Relaxed structures from a DFT study of Ru(acac)3 adsorbed on amorphous Al2O3 with 7.2 OH per nm²

They can include metastable forms and reference structures, such as a clean host or a free molecule. Learned potentials proposed many of the starting structures, and made any amorphous part.

A slab (Al72H28O122), relaxed in r2SCAN+rVV10 with the first 104 atoms held:
222
Lattice="14.9465 0 0 -0.4733 14.8365 0 0 0 29" pbc="T T F"
H 10.179 3.767 5
H 2.469 11.185 5
H 1.038 0.044 5.199
H 8.275 7.462 5.199
H 3.041 3.541 5.731
H 10.277 10.959 5.731
O 0.355 0.411 5.761
O 10.582 3.503 5.829
O 7.592 7.829 5.761
O 2.872 10.921 5.829
H 12.92 3.476 6.071
H 5.21 10.895 6.071
O 3.419 3.941 6.52
O 10.655 11.36 6.52
H 5.532 0.909 6.611
H 12.769 8.327 6.611
O 12.959 4.206 6.703
H 6.51 6.627 6.696
O 5.249 11.624 6.703
H 13.746 14.045 6.696
O 0.907 3.279 6.923
O 9.609 5.759 6.856
O 8.144 10.697 6.923
O 1.899 13.177 6.856
O 2.869 1.349 7.008
O 5.553 1.782 7.013
O 10.105 8.767 7.008
O 12.79 9.2 7.013
O 9.796 0.95 7.106
Al 0.861 1.464 7.097
Al 9.611 2.621 7.104
O 7.967 3.343 7.13
Al 11.228 4.802 7.081
O 2.086 8.368 7.106
Al 8.097 8.883 7.097
Al 1.901 10.039 7.104
O 0.257 10.761 7.13
Al 3.518 12.22 7.081
O 6.423 5.827 7.281
O 13.659 13.245 7.281
Al 8.091 5.105 7.485
Al 0.382 12.523 7.485
Al 4.02 2.601 7.626
O 11.853 6.381 7.639
Al 11.257 10.019 7.626
O 4.143 13.8 7.639
O 14.057 1.818 7.656
O 6.348 9.236 7.656
Al 2.06 4.405 7.78
Al 10.14 7.227 7.85
Al 9.296 11.824 7.78
Al 2.43 14.646 7.85
Al 14.329 3.701 7.858
Al 6.62 11.12 7.858
O 3.364 5.818 8.201
O 10.601 13.236 8.201
Al 6.812 2.434 8.336
O 10.482 3.667 8.326
Al 14.049 9.853 8.336
O 2.772 11.086 8.326
Al 10.332 0.011 8.432
O 1.192 0.202 8.424
Al 2.622 7.429 8.432
O 8.428 7.62 8.424
O 5.396 3.583 8.509
O 0.506 5.039 8.528
Al 5.085 5.312 8.5
O 12.633 11.001 8.509
O 7.743 12.458 8.528
Al 12.322 12.73 8.5
O 2.82 3.28 8.972
O 10.057 10.698 8.972
Al 12.64 7.015 9.114
Al 4.93 14.433 9.114
O 6.635 0.832 9.174
Al 13.199 1.683 9.16
O 8.344 5.219 9.245
O 13.872 8.251 9.174
Al 5.489 9.102 9.16
O 0.634 12.637 9.245
O 11.574 0.961 9.329
O 3.864 8.38 9.329
O 13.266 3.426 9.36
O 5.556 10.844 9.36
O 3.74 0.205 9.503
O 10.977 7.623 9.503
O 8.234 2.634 9.619
O 0.524 10.053 9.619
Al 7.493 6.851 9.739
O 1.411 7.275 9.674
Al -0.216 14.27 9.739
O 8.648 14.694 9.674
Al 9.451 3.925 9.782
Al 1.741 11.344 9.782
O 5.783 6.028 9.955
O 13.02 13.446 9.955
O 13.334 5.786 10.122
O 5.624 13.205 10.122
Al 0.323 5.853 10.183
Al 7.559 13.271 10.183
O 14.385 0.993 10.252
O 6.675 8.411 10.252
Al 7.978 1.094 10.604
Al 0.268 8.512 10.604
Al 2.662 3.553 10.643
Al 9.899 10.972 10.642
Al 12.512 4.328 10.701
Al 4.802 11.746 10.701
O 10.707 4.464 10.953
O 2.997 11.884 10.953
Al 2.941 0.412 11.088
Al 11.051 0.921 11.083
Al 10.177 7.83 11.088
Al 3.342 8.341 11.083
O 1.126 4.377 11.192
O 8.621 6.932 11.21
O 8.363 11.795 11.191
O 0.911 14.35 11.21
O 4.003 4.34 11.502
O 11.24 11.757 11.501
O 9.552 1.702 11.569
O 2.818 2.1 11.576
O 0.147 6.92 11.621
O 1.842 9.12 11.569
O 10.055 9.518 11.577
O 7.383 14.339 11.621
O 12.364 2.047 11.662
Al 5.187 5.751 11.689
O 4.654 9.467 11.661
Al 12.424 13.169 11.688
O 6.64 1.696 11.771
O 13.877 9.114 11.771
Al 13.956 1.242 11.898
Al 6.246 8.66 11.898
O 3.728 6.923 12.064
O 10.964 14.34 12.064
O 11.381 7.192 12.178
O 3.671 14.61 12.179
O 6.647 4.771 12.322
O 13.884 12.189 12.322
O 12.703 4.535 12.511
O 6.234 7.069 12.532
O 4.993 11.954 12.512
O 13.471 14.487 12.532
Al 7.823 6.293 12.711
Al 0.113 13.711 12.71
Al 5.425 0.788 12.783
Al 6.65 3.112 12.831
Al 10.84 4.871 12.809
Al 12.662 8.206 12.783
Al 13.886 10.53 12.832
Al 3.13 12.29 12.809
Al 0.685 3.844 12.872
Al 7.922 11.262 12.872
O 14.49 2.511 12.962
Al 3.673 3.434 13.047
O 6.779 9.93 12.962
Al 10.91 10.852 13.047
Al 9.487 2.059 13.311
O 9.113 5.167 13.344
Al 0.343 6.88 13.326
Al 1.777 9.477 13.311
O 1.402 12.586 13.345
Al 7.58 14.298 13.326
O 5.064 2.455 13.498
Al 12.56 2.797 13.46
O 10.801 3.18 13.534
O 12.301 9.872 13.498
Al 4.85 10.217 13.459
O 3.091 10.599 13.533
H 8.692 4.255 13.659
H 0.982 11.674 13.659
O 8.082 2.935 13.797
O 2.057 3.125 13.788
O 0.111 5.205 13.806
O 0.372 10.353 13.798
O 9.294 10.543 13.788
O 7.348 12.623 13.806
O 1.336 0.05 13.92
O 9.501 0.336 13.88
O 3.966 5.085 13.908
Al 3.508 6.984 13.934
O 13.628 7.219 13.919
O 8.572 7.468 13.921
O 1.792 7.754 13.88
O 11.203 12.502 13.908
Al 10.744 14.401 13.934
O 5.918 14.637 13.919
Al 13.166 5.44 14.094
Al 5.456 12.859 14.095
O 12.315 1.101 14.172
O 4.605 8.521 14.171
O 11.391 5.758 14.341
O 3.681 13.177 14.342
Al 1.531 1.643 14.652
Al 8.768 9.06 14.652
O 13.115 3.796 14.942
H 4.014 5.033 14.88
Al 9.867 6.521 14.864
O 5.404 11.215 14.943
H 11.25 12.45 14.88
Al 2.157 13.94 14.864
H 12.662 0.977 15.064
H 4.957 8.395 15.061
H 13.917 3.407 15.349
H 6.207 10.826 15.349
O 3.033 0.885 15.368
O 10.27 8.303 15.367
O 3.603 6.672 15.691
O 10.836 14.09 15.691
O 0.332 2.186 15.786
O 7.568 9.603 15.784
H 3.596 1.168 16.089
H 10.844 8.589 16.076
O 9.175 5.871 16.291
H 3.057 7.174 16.294
O 1.465 13.292 16.293
H 10.287 14.589 16.293
H 9.304 4.956 16.533
H 1.593 12.377 16.535
H 0.181 1.669 16.578
H 7.416 9.085 16.576

The free adsorbate (C15H21O6Ru, net moment 1 μB), relaxed in r2SCAN+rVV10:
43
C15H21O6Ru
Ru -0.172 0.361 -0.678
C -4.415 0.291 -1.152
C -3.036 -0.198 -0.827
O -2.097 0.602 -1.176
C -2.858 -1.446 -0.232
C -1.627 -2.086 -0.013
C -1.6 -3.503 0.478
O -0.483 -1.579 -0.237
H -4.565 1.275 -0.705
H -5.187 -0.391 -0.803
H -4.508 0.415 -2.233
H -3.75 -2.013 -0.007
H -2.597 -3.895 0.665
H -1.008 -3.558 1.393
H -1.098 -4.128 -0.263
C 4.734 -2.904 -2.04
C 3.589 -1.944 -1.765
O 2.945 -1.468 -2.689
C 3.342 -1.673 -0.355
C 2.415 -0.799 0.137
C 2.169 -0.653 1.608
O 1.72 -0.014 -0.649
H 5.669 -2.504 -1.641
H 4.559 -3.86 -1.542
H 4.831 -3.061 -3.112
H 3.935 -2.219 0.368
H 1.144 -0.951 1.84
H 2.271 0.396 1.897
H 2.86 -1.258 2.191
C -1.242 2.036 3.01
C -0.802 1.965 1.578
O -0.697 0.754 1.148
C -0.54 3.128 0.86
C -0.095 3.224 -0.469
C 0.15 4.57 -1.082
O 0.136 2.235 -1.237
H -2.197 1.52 3.126
H -1.343 3.064 3.35
H -0.518 1.517 3.641
H -0.686 4.059 1.389
H -0.042 5.382 -0.385
H 1.182 4.625 -1.431
H -0.49 4.686 -1.959
